Relaxed structures from a DFT study of P on Si's site at the perfect screw dislocation in SiC (F-43m)

They can include metastable forms and reference structures, such as a clean host or a free molecule. Learned potentials proposed many of the starting structures, and made any amorphous part.

The defect in the dipole's cell (C288PSi287, charge -1), relaxed in r2SCAN:
576
Lattice="16.3671 -15.1168 1.5399 15.8743 15.1168 -1.5401 0 0 12.3218" pbc="T T T"
Si 23.152 7.872 -0.741
C 10.642 7.189 -0.568
C 21.356 7.284 -0.579
Si 10.644 5.307 -0.519
Si 12.423 7.83 -0.462
Si 19.551 10.426 -0.455
C 14.236 4.706 -0.381
C 19.575 4.765 -0.435
Si 16.01 5.356 -0.376
C 16.002 7.243 -0.408
Si 17.779 7.891 -0.436
C 12.422 9.713 -0.432
C 17.772 9.779 -0.394
Si 14.193 10.365 -0.361
Si 14.263 2.82 -0.274
C 14.176 12.249 -0.247
Si 15.935 12.909 -0.215
C 10.922 -0.394 0.047
Si 31.351 0.304 0.022
C 15.881 14.795 -0.018
Si 4.424 0.37 0.071
C 19.756 -2.817 0.296
Si 10.877 -2.282 0.296
Si 21.528 -2.172 0.338
C 4.376 2.25 0.299
Si 27.686 2.771 0.337
C 25.899 2.111 0.431
C 9.128 -2.991 0.525
Si 6.148 2.871 0.503
Si 9.095 -4.819 0.604
C 6.144 4.757 0.581
C 23.404 -5.354 0.653
Si 24.061 5.34 0.702
C 24.063 7.229 0.745
C 7.284 -5.361 0.846
Si 7.939 5.344 0.813
C 7.944 7.231 0.767
Si 25.201 -4.761 0.883
C 25.195 -2.881 0.925
C 22.255 4.784 0.932
Si 9.737 7.838 0.928
Si 22.248 2.926 0.996
Si 20.462 7.909 0.996
C 20.46 9.8 1.041
Si 5.422 -2.136 1.148
C 8.27 -0.462 1.122
C 9.805 2.144 1.074
C 11.553 4.683 1.066
Si 13.332 5.326 1.133
Si 18.683 5.384 1.114
C 13.324 7.212 1.096
C 18.679 7.271 1.089
Si 15.101 7.86 1.133
Si 11.516 10.347 1.094
C 3.652 -2.799 1.206
Si 26.969 -2.259 1.206
C 20.486 2.253 1.204
Si 11.576 2.796 1.176
C 16.908 4.737 1.174
C 15.092 9.745 1.171
Si 16.865 10.397 1.173
C 15.163 2.193 1.305
Si 16.929 2.85 1.281
C 16.839 12.283 1.288
Si 20.462 0.364 1.409
C 26.918 -0.387 1.462
C 18.737 -0.294 1.523
Si 9.947 0.266 1.461
Si 15.221 0.306 1.508
Si 28.672 0.266 1.549
C 13.47 -0.353 1.555
C 5.319 -0.256 1.579
Si 1.751 0.339 1.556
Si 13.518 -2.238 1.746
C 15.415 -12.924 1.755
Si 17.177 -12.267 1.776
C 17.083 -2.834 1.763
Si 18.851 -2.177 1.774
C 28.603 2.155 1.82
Si 3.475 2.877 1.842
C 17.156 -10.38 1.88
Si 13.573 -9.8 1.921
Si 18.931 -9.733 1.94
Si 15.345 -7.26 1.919
C 15.336 -5.372 1.881
Si 17.113 -4.721 1.877
C 11.754 -2.891 1.852
C 11.79 -10.448 1.988
C 13.566 -7.909 1.957
C 18.926 -7.846 1.964
C 20.705 -5.32 2.006
Si 11.764 -4.776 1.959
C 22.496 -2.804 2.002
Si 8.181 -2.25 2.011
Si 9.983 -7.291 2.126
Si 20.71 -7.206 2.059
C 9.985 -5.41 2.124
Si 22.499 -4.695 2.126
Si 6.999 0.446 2.107
C 7.054 2.31 2.096
Si 24.99 2.783 2.105
C 24.97 4.68 2.169
P 23.074 0.467 2.285
Si 23.156 7.874 2.339
Si 6.377 -4.696 2.449
Si 24.301 -2.237 2.433
C 8.859 4.699 2.426
C 26.104 -5.401 2.465
C 6.386 -2.794 2.542
C 23.173 2.261 2.499
Si 8.859 2.807 2.492
Si 21.363 5.39 2.512
C 10.638 7.206 2.51
C 21.362 7.275 2.5
C 19.583 4.759 2.645
Si 10.645 5.319 2.56
Si 12.421 7.839 2.616
Si 17.778 7.888 2.645
C 12.415 9.722 2.647
Si 19.548 10.42 2.625
C 27.875 -2.891 2.744
C 14.232 4.702 2.699
Si 16.008 5.354 2.705
C 16 7.24 2.672
C 17.77 9.775 2.686
Si 14.188 10.37 2.719
Si 2.728 -2.175 2.812
C 24.385 -0.462 2.758
C 12.481 2.159 2.78
C 17.831 2.226 2.839
Si 14.256 2.814 2.808
Si 19.599 2.874 2.751
C 14.166 12.254 2.833
Si 29.633 -2.238 2.851
C 21.473 -0.22 2.948
Si 15.928 12.911 2.865
Si 12.533 0.278 3.044
Si 17.873 0.339 3.036
C 10.73 -0.377 3.132
C 29.589 -0.354 3.054
C 2.631 -0.292 3.062
C 16.126 -0.322 3.074
Si 26.001 0.246 3.114
Si 31.338 0.304 3.094
Si 4.365 0.36 3.144
C 15.868 14.796 3.065
C 18.078 -12.891 3.294
Si 14.498 -12.305 3.329
C 14.42 -2.868 3.301
Si 16.185 -2.208 3.269
C 14.478 -10.414 3.436
Si 16.254 -9.762 3.429
C 18.022 -5.332 3.444
Si 14.44 -4.754 3.413
C 19.791 -2.782 3.376
Si 10.834 -2.254 3.376
Si 21.587 -2.132 3.427
C 4.373 2.251 3.38
Si 27.683 2.777 3.427
C 19.83 -10.356 3.488
C 16.247 -7.873 3.46
Si 12.668 -7.291 3.515
Si 18.028 -7.223 3.488
C 12.666 -5.404 3.484
Si 19.809 -4.682 3.503
C 25.907 2.13 3.535
Si 10.889 -9.82 3.575
Si 21.61 -9.721 3.626
C 10.887 -7.933 3.62
C 21.61 -7.84 3.633
C 9.046 -2.822 3.601
Si 6.137 2.926 3.594
C 23.406 -5.35 3.735
Si 9.065 -4.747 3.682
C 6.14 4.786 3.668
Si 23.403 -7.234 3.79
Si 24.062 5.326 3.786
C 7.944 7.237 3.848
C 24.063 7.221 3.821
C 7.28 -5.348 3.927
Si 7.942 5.352 3.894
Si 25.207 -4.763 3.973
C 25.217 -2.912 4.024
C 22.269 4.738 4.008
Si 9.736 7.843 4.015
Si 22.274 2.847 4.119
C 11.547 4.673 4.144
Si 20.459 7.904 4.073
C 20.454 9.79 4.12
Si 5.423 -2.158 4.226
C 9.785 2.117 4.175
Si 13.329 5.323 4.212
Si 18.685 5.379 4.194
C 13.322 7.21 4.172
C 18.678 7.266 4.167
Si 15.1 7.86 4.211
C 15.092 9.746 4.248
Si 11.513 10.35 4.18
C 3.65 -2.809 4.284
Si 26.972 -2.258 4.294
C 20.498 2.246 4.292
Si 11.566 2.781 4.263
C 16.909 4.735 4.253
Si 16.866 10.398 4.251
C 15.165 2.192 4.38
Si 16.933 2.848 4.359
C 16.842 12.286 4.364
Si 20.571 0.371 4.51
C 13.471 -0.356 4.601
C 26.968 -0.385 4.573
C 5.26 -0.291 4.636
C 18.797 -0.282 4.592
Si 1.748 0.339 4.645
Si 15.222 0.304 4.568
Si 28.688 0.27 4.64
Si 6.979 0.418 4.622
Si 9.9 0.241 4.718
C 15.409 -12.924 4.833
C 17.094 -2.828 4.844
Si 13.515 -2.241 4.813
Si 17.174 -12.269 4.854
C 11.751 -2.897 4.908
Si 18.869 -2.166 4.856
C 28.61 2.16 4.904
Si 3.473 2.876 4.925
C 17.155 -10.381 4.96
Si 13.573 -9.797 5.004
Si 18.931 -9.733 5.02
C 13.568 -7.906 5.04
C 18.927 -7.847 5.044
Si 15.347 -7.257 5.001
C 15.34 -5.369 4.963
Si 11.763 -4.781 5.027
Si 17.118 -4.716 4.959
C 11.793 -10.443 5.073
Si 20.711 -7.207 5.138
C 20.708 -5.32 5.087
C 22.501 -2.802 5.092
Si 9.982 -7.296 5.189
C 9.982 -5.413 5.173
Si 22.501 -4.689 5.208
C 7.043 2.241 5.154
Si 24.959 2.766 5.211
Si 8.174 -2.302 5.268
C 24.97 4.68 5.258
Si 23.154 7.866 5.418
Si 6.367 -4.711 5.536
Si 24.305 -2.231 5.511
C 8.85 4.691 5.504
C 26.101 -5.395 5.562
C 6.367 -2.822 5.643
C 8.263 -0.472 5.606
C 23.154 2.248 5.636
Si 8.839 2.799 5.57
Si 10.643 5.308 5.638
Si 21.364 5.389 5.58
C 10.641 7.191 5.586
C 21.361 7.271 5.572
C 19.583 4.756 5.723
Si 12.422 7.832 5.695
Si 17.78 7.89 5.723
C 12.421 9.715 5.724
Si 19.551 10.425 5.704
C 27.869 -2.889 5.839
C 24.438 -0.492 5.822
Si 19.601 2.869 5.832
C 14.236 4.706 5.777
Si 16.011 5.356 5.783
C 16.001 7.243 5.751
C 17.772 9.779 5.765
Si 14.192 10.366 5.797
Si 2.733 -2.17 5.89
Si 29.628 -2.237 5.938
C 12.499 2.162 5.859
C 17.83 2.225 5.918
Si 14.263 2.82 5.885
C 14.175 12.251 5.91
Si 15.935 12.91 5.942
C 2.661 -0.286 6.145
C 16.116 -0.32 6.145
C 21.368 -0.301 6.098
Si 12.616 0.277 6.119
Si 17.879 0.338 6.101
C 15.879 14.796 6.137
C 10.922 -0.394 6.207
C 29.581 -0.353 6.152
Si 26.016 0.233 6.179
Si 31.332 0.304 6.182
Si 4.422 0.369 6.231
Si 16.181 -2.205 6.344
Si 23.059 0.451 6.292
C 18.074 -12.891 6.375
Si 14.5 -12.303 6.411
C 14.412 -2.862 6.379
C 14.48 -10.413 6.517
Si 16.255 -9.763 6.509
C 16.248 -7.875 6.541
C 18.018 -5.34 6.525
Si 14.436 -4.749 6.493
C 19.774 -2.808 6.463
Si 10.877 -2.283 6.456
Si 21.554 -2.148 6.508
C 4.374 2.249 6.459
Si 27.684 2.781 6.508
C 19.829 -10.355 6.569
Si 12.665 -7.285 6.596
Si 18.027 -7.226 6.568
C 12.659 -5.396 6.565
Si 19.801 -4.692 6.584
C 25.914 2.132 6.626
Si 10.884 -9.814 6.659
Si 21.608 -9.716 6.716
C 10.881 -7.917 6.702
C 21.609 -7.836 6.717
C 9.128 -2.992 6.685
Si 6.147 2.869 6.664
C 6.143 4.754 6.741
C 23.406 -5.345 6.821
Si 9.095 -4.821 6.764
Si 23.404 -7.231 6.873
Si 24.064 5.345 6.865
C 7.945 7.225 6.927
C 24.066 7.234 6.906
C 7.285 -5.364 7.005
Si 7.938 5.34 6.973
Si 25.202 -4.755 7.076
C 22.257 4.797 7.096
Si 9.742 7.82 7.09
C 25.198 -2.885 7.162
C 9.805 2.143 7.233
Si 22.263 2.934 7.189
C 11.553 4.681 7.223
C 18.68 7.27 7.246
Si 20.463 7.907 7.15
C 20.461 9.799 7.197
Si 5.422 -2.137 7.307
C 8.271 -0.463 7.282
Si 11.576 2.794 7.335
C 16.908 4.736 7.332
Si 13.332 5.325 7.291
Si 18.686 5.381 7.272
C 13.324 7.21 7.253
Si 15.101 7.86 7.291
C 15.093 9.745 7.329
Si 11.523 10.336 7.257
Si 16.866 10.397 7.331
C 3.651 -2.799 7.364
Si 26.962 -2.261 7.391
C 20.496 2.249 7.38
Si 16.931 2.848 7.438
C 16.841 12.283 7.446
C 15.163 2.192 7.462
Si 9.947 0.265 7.62
Si 20.491 0.352 7.601
C 13.471 -0.352 7.711
C 26.922 -0.38 7.696
C 5.319 -0.256 7.738
C 18.744 -0.29 7.686
Si 1.75 0.339 7.713
Si 15.224 0.306 7.662
Si 28.676 0.273 7.741
C 15.409 -12.924 7.915
Si 17.174 -12.268 7.935
C 17.082 -2.833 7.922
Si 13.519 -2.237 7.904
Si 18.851 -2.174 7.934
C 17.155 -10.38 8.041
C 15.337 -5.371 8.041
Si 17.113 -4.719 8.038
C 11.755 -2.89 8.011
C 28.612 2.162 7.988
Si 3.475 2.876 8.002
Si 13.575 -9.796 8.082
Si 18.931 -9.733 8.101
C 13.568 -7.906 8.118
C 18.927 -7.845 8.125
Si 15.347 -7.258 8.08
Si 11.765 -4.774 8.119
C 11.797 -10.439 8.153
Si 20.711 -7.203 8.22
C 20.709 -5.315 8.171
C 22.505 -2.783 8.195
Si 8.181 -2.25 8.172
Si 9.985 -7.288 8.287
C 9.986 -5.407 8.284
Si 22.504 -4.686 8.295
Si 6.998 0.444 8.267
C 7.053 2.308 8.256
Si 24.984 2.821 8.289
C 24.982 4.71 8.338
Si 23.156 7.88 8.499
C 26.117 -5.43 8.633
Si 6.378 -4.696 8.608
C 8.86 4.694 8.587
C 6.386 -2.794 8.702
Si 24.308 -2.238 8.705
Si 23.045 0.513 8.698
C 23.179 2.377 8.717
Si 8.859 2.804 8.653
Si 10.648 5.309 8.721
Si 21.357 5.406 8.671
C 10.644 7.19 8.672
C 21.36 7.287 8.66
C 19.579 4.764 8.805
C 16 7.24 8.832
Si 12.424 7.831 8.778
Si 17.778 7.888 8.804
C 12.423 9.713 8.808
C 17.771 9.776 8.845
Si 19.549 10.42 8.784
C 27.89 -2.901 8.911
C 12.48 2.158 8.939
Si 19.593 2.876 8.911
C 14.231 4.701 8.858
Si 16.008 5.353 8.864
Si 14.194 10.365 8.88
Si 2.729 -2.175 8.97
Si 29.646 -2.24 9.013
C 17.824 2.227 8.998
Si 14.255 2.813 8.966
C 14.177 12.25 8.994
Si 15.937 12.91 9.026
C 29.615 -0.355 9.22
C 2.633 -0.292 9.219
C 16.115 -0.322 9.23
C 21.391 -0.257 9.188
Si 12.533 0.277 9.202
Si 17.859 0.339 9.189
C 15.883 14.796 9.225
C 10.73 -0.377 9.292
Si 26.067 0.267 9.32
Si 31.355 0.305 9.255
Si 4.366 0.36 9.303
Si 16.179 -2.208 9.426
C 18.077 -12.891 9.453
Si 14.504 -12.302 9.492
C 14.417 -2.867 9.46
C 19.766 -2.799 9.54
Si 10.835 -2.253 9.536
C 4.373 2.251 9.54
C 14.481 -10.412 9.598
C 19.829 -10.358 9.648
Si 16.255 -9.762 9.59
C 16.247 -7.874 9.621
Si 18.026 -7.226 9.648
C 12.667 -5.401 9.645
C 18.016 -5.338 9.605
Si 14.439 -4.752 9.573
Si 21.539 -2.131 9.594
C 24.363 -0.434 9.625
Si 27.701 2.793 9.589
Si 10.896 -9.805 9.737
Si 12.671 -7.285 9.676
Si 19.798 -4.689 9.663
C 25.93 2.15 9.702
Si 21.609 -9.725 9.786
C 10.892 -7.922 9.782
C 21.609 -7.845 9.793
Si 9.066 -4.744 9.842
C 9.046 -2.82 9.761
Si 6.137 2.924 9.754
C 6.139 4.783 9.829
C 23.409 -5.364 9.898
Si 24.054 5.344 9.944
Si 23.403 -7.245 9.95
C 7.946 7.228 10.009
C 24.061 7.234 9.985
C 7.28 -5.343 10.087
Si 25.222 -4.815 10.136
Si 7.942 5.345 10.055
C 25.249 -2.981 10.205
C 22.247 4.787 10.185
Si 9.743 7.822 10.178
Si 20.458 7.909 10.235
C 9.785 2.115 10.337
Si 22.258 2.91 10.259
C 11.547 4.67 10.308
C 13.323 7.207 10.336
C 18.677 7.27 10.328
C 20.453 9.794 10.283
Si 11.523 10.334 10.341
C 3.651 -2.809 10.444
Si 5.424 -2.158 10.386
Si 11.567 2.779 10.425
C 16.906 4.736 10.414
Si 13.33 5.32 10.374
Si 18.681 5.384 10.353
Si 15.101 7.858 10.373
C 15.095 9.744 10.411
Si 16.868 10.398 10.413
Si 27.001 -2.284 10.458
C 15.16 2.192 10.541
C 20.485 2.255 10.455
Si 16.926 2.849 10.517
C 16.845 12.285 10.527
C 27.035 -0.396 10.734
Si 15.215 0.304 10.727
Si 20.494 0.363 10.668
C 13.467 -0.356 10.762
C 5.26 -0.29 10.796
C 18.742 -0.286 10.76
Si 1.757 0.339 10.806
Si 28.738 0.271 10.806
Si 6.98 0.418 10.784
Si 9.901 0.24 10.879
C 15.416 -12.924 10.994
Si 17.178 -12.268 11.015
C 17.079 -2.833 11.005
Si 13.513 -2.241 10.974
Si 18.845 -2.17 11.013
C 17.156 -10.381 11.121
C 15.336 -5.37 11.124
Si 17.111 -4.72 11.119
C 11.749 -2.896 11.07
C 28.623 2.159 11.063
Si 3.475 2.876 11.086
C 11.801 -10.432 11.235
Si 13.579 -9.792 11.165
Si 18.931 -9.735 11.181
C 13.569 -7.903 11.201
C 18.924 -7.85 11.205
Si 15.347 -7.257 11.162
C 20.699 -5.33 11.247
Si 11.762 -4.779 11.188
C 22.484 -2.827 11.249
Si 9.982 -7.289 11.349
Si 20.708 -7.215 11.298
C 9.982 -5.409 11.334
C 7.043 2.241 11.315
Si 24.958 2.793 11.347
Si 22.491 -4.713 11.366
Si 8.175 -2.301 11.429
C 24.358 -0.46 11.357
C 24.965 4.691 11.414
Si 24.296 -2.309 11.624
C 26.115 -5.425 11.721
Si 6.367 -4.709 11.698
Si 8.84 2.798 11.732
C 8.85 4.69 11.667
Si 21.351 5.407 11.746
C 6.368 -2.821 11.805
C 8.264 -0.471 11.768
C 23.144 2.269 11.758
C 27.888 -2.904 11.997
C 12.499 2.161 12.023
Si 19.586 2.881 11.984
Si 2.735 -2.17 12.052
Si 29.645 -2.242 12.098
C 17.82 2.227 12.08
C 21.32 -0.314 12.23
Si 26.024 0.225 12.239
Si 22.994 0.458 12.227
C 29.614 -0.358 12.31
C 2.664 -0.286 12.308
C 16.1 -0.321 12.312
Si 12.616 0.277 12.282
Si 17.852 0.339 12.264
C 18.078 -12.891 12.536
C 14.408 -2.863 12.542
Si 16.174 -2.207 12.507
Si 14.511 -12.3 12.572
C 14.483 -10.412 12.678
C 19.829 -10.356 12.731
Si 16.256 -9.763 12.671
C 16.246 -7.876 12.702
Si 18.025 -7.229 12.729
C 12.657 -5.397 12.726
C 18.013 -5.344 12.685
Si 14.434 -4.751 12.654
Si 19.793 -4.702 12.743
Si 10.885 -9.809 12.816
Si 12.665 -7.285 12.757
Si 21.608 -9.718 12.877
C 10.88 -7.916 12.862
C 21.609 -7.839 12.878
Si 23.404 -7.239 13.032
